Relaxed crystal structures

SrV4O9 (P4/n), relaxed in r2SCANh:
{"group": "P4/n", "origin": 2, "cell": {"a": 8.324, "c": 5.334}, "sites": [["Sr", "2c", 0.25, 0.25, 0.3552], ["V", "8g", 0.0371, 0.6589, 0.1194], ["O", "2a", 0.25, 0.75, 0], ["O", "8g", 0.0065, 0.6737, 0.414], ["O", "8g", 0.042, 0.1426, 0.0315]]}

NbV3O8 (Cmmm), relaxed in r2SCAN+U:
{"group": "Cmmm", "cell": {"a": 6.447, "b": 6.458, "c": 6.013}, "sites": [["Nb", "2a", 0, 0, 0], ["V", "2d", 0, 0, 0.5], ["V", "4l", 0, 0.5, 0.2569], ["O", "4i", 0, 0.3046, 0], ["O", "4j", 0, 0.306, 0.5], ["O", "8o", 0.2056, 0, 0.2469]]}
